Relaxed surfaces of CuHf (P4/nmm)

Miller indices refer to the conventional cell with roughly a = 3.2 Å, c = 6.5 Å. A slab's termination, or an adsorbate's site, needn't be the most stable one. Unless it was free, the lattice is the bulk crystal's, which may come from another functional.

A (001) slab (6 Cu and 6 Hf atoms), relaxed in r2SCAN:
12
Lattice="3.2559 0 0 0 3.2559 0 0 0 32.6506" pbc="T T F"
Cu 2.442 2.442 7.532
Hf 0.814 0.814 9.011
Hf 2.442 2.442 11.027
Cu 0.814 0.814 12.564
Cu 2.442 2.442 13.786
Hf 0.814 0.814 15.333
Hf 2.442 2.442 17.317
Cu 0.814 0.814 18.865
Cu 2.442 2.442 20.087
Hf 0.814 0.814 21.624
Hf 2.442 2.442 23.64
Cu 0.814 0.814 25.119

A (102) slab (14 Cu and 14 Hf atoms), relaxed in r2SCAN:
28
Lattice="3.2559 0 0 0 9.0552 0 0 0 28.8741" pbc="T T F"
Cu 0.814 6.348 7.597
Hf 2.442 8.735 7.595
Hf 0.814 2.256 7.813
Cu 2.442 4.457 7.87
Hf 2.442 6.491 9.747
Cu 0.814 4.185 9.791
Cu 2.442 2.19 10.008
Hf 0.814 9.035 10.107
Hf 2.442 4.108 12.029
Cu 0.814 1.879 12.062
Hf 0.814 6.66 12.315
Cu 2.442 8.901 12.324
Hf 2.442 1.77 14.294
Cu 0.814 8.582 14.324
Cu 2.442 6.566 14.55
Hf 0.814 4.323 14.581
Cu 0.814 6.247 16.55
Hf 2.442 8.488 16.559
Hf 0.814 1.985 16.845
Cu 2.442 4.214 16.812
Hf 2.442 6.113 18.767
Cu 0.814 3.903 18.866
Cu 2.442 1.908 19.083
Hf 0.814 8.658 19.127
Cu 0.814 1.636 21.004
Hf 2.442 3.837 21.062
Hf 0.814 6.413 21.279
Cu 2.442 8.801 21.277

A (101) slab (10 Cu and 10 Hf atoms), relaxed in r2SCAN with the first 7 atoms held:
20
Lattice="3.2559 0 0 0 7.0848 0 0 0 28.7198" pbc="T T F"
Cu 2.442 2.425 12.545
Hf 0.814 0.311 13.283
Hf 2.442 4.881 13.815
Cu 0.814 2.766 14.554
Cu 2.442 0.929 15.436
Hf 0.814 5.899 16.175
Hf 2.442 3.384 16.707
Hf 0.814 3.329 7.614
Hf 2.442 0.809 8.066
Cu 0.814 5.747 8.792
Cu 2.442 3.915 9.67
Hf 0.814 1.816 10.411
Hf 2.442 6.396 10.919
Cu 0.814 4.277 11.66
Cu 0.814 1.321 17.516
Cu 2.442 6.597 18.271
Hf 0.814 4.4 19.012
Hf 2.442 1.946 19.673
Cu 0.814 6.9 20.186
Cu 2.442 5.166 20.954
